Relaxed point defects in CaSn4Te5 (C2/m)

Each is one defect in a periodic cell, named by the atoms that it adds and removes. Nearby atoms may have rearranged, and its site needn't be the most stable one. Unless it was free, the lattice is the bulk crystal's, which may come from another functional.

One Ca vacancy (Ca5Sn24Te30), relaxed in r2SCAN:
59
Lattice="2.0397 6.7735 9.6326 -2.0397 6.7735 -9.6326 -10.9159 0 19.2719" pbc="T T T"
Te -1.363 4.507 -2.883
Te -1.362 9.043 -2.881
Sn -3.336 6.78 -1.884
Ca 0 4.512 0
Ca 0 9.04 0
Te -2.055 6.775 0.925
Te -2.06 2.283 0.983
Te -2.06 11.267 0.982
Sn -3.985 4.426 1.899
Sn -3.991 9.13 1.899
Te -6.199 6.776 2.915
Sn -0.719 2.256 3.823
Sn -0.719 11.304 3.823
Sn -0.659 6.775 4.032
Te -2.707 4.525 4.817
Te -2.708 9.024 4.819
Te -10.225 6.775 4.87
Sn -4.799 6.781 5.809
Sn -4.815 2.222 5.855
Sn -4.809 11.333 5.856
Te -6.808 4.514 6.75
Te 0.681 6.774 6.739
Te -6.808 9.036 6.749
Sn -1.303 4.519 7.692
Sn -8.883 6.776 7.705
Sn -1.307 9.035 7.691
Te -3.422 6.776 8.641
Te -3.421 2.261 8.664
Te -3.421 11.287 8.663
Ca -5.458 0.001 9.636
Ca -5.458 4.525 9.636
Ca -5.458 9.025 9.636
Te -7.495 2.261 10.608
Te -7.494 6.776 10.631
Te -7.495 11.287 10.609
Sn -9.613 4.519 11.58
Sn -2.033 6.776 11.567
Sn -9.609 9.035 11.581
Te -4.108 4.514 12.522
Te -11.597 6.774 12.532
Te -4.108 9.036 12.523
Sn -6.101 2.222 13.416
Sn -6.107 11.333 13.416
Sn -6.117 6.781 13.463
Te -0.691 6.775 14.402
Te -8.209 4.525 14.455
Te -8.208 9.024 14.453
Sn -10.257 6.775 15.24
Sn -10.197 2.256 15.449
Sn -10.196 11.304 15.448
Te -4.717 6.776 16.357
Sn -6.931 4.426 17.373
Sn -6.925 9.13 17.372
Te -8.856 2.283 18.289
Te -8.861 6.775 18.347
Te -8.855 11.267 18.29
Sn -7.58 6.78 21.156
Te -9.553 4.507 22.155
Te -9.554 9.043 22.153
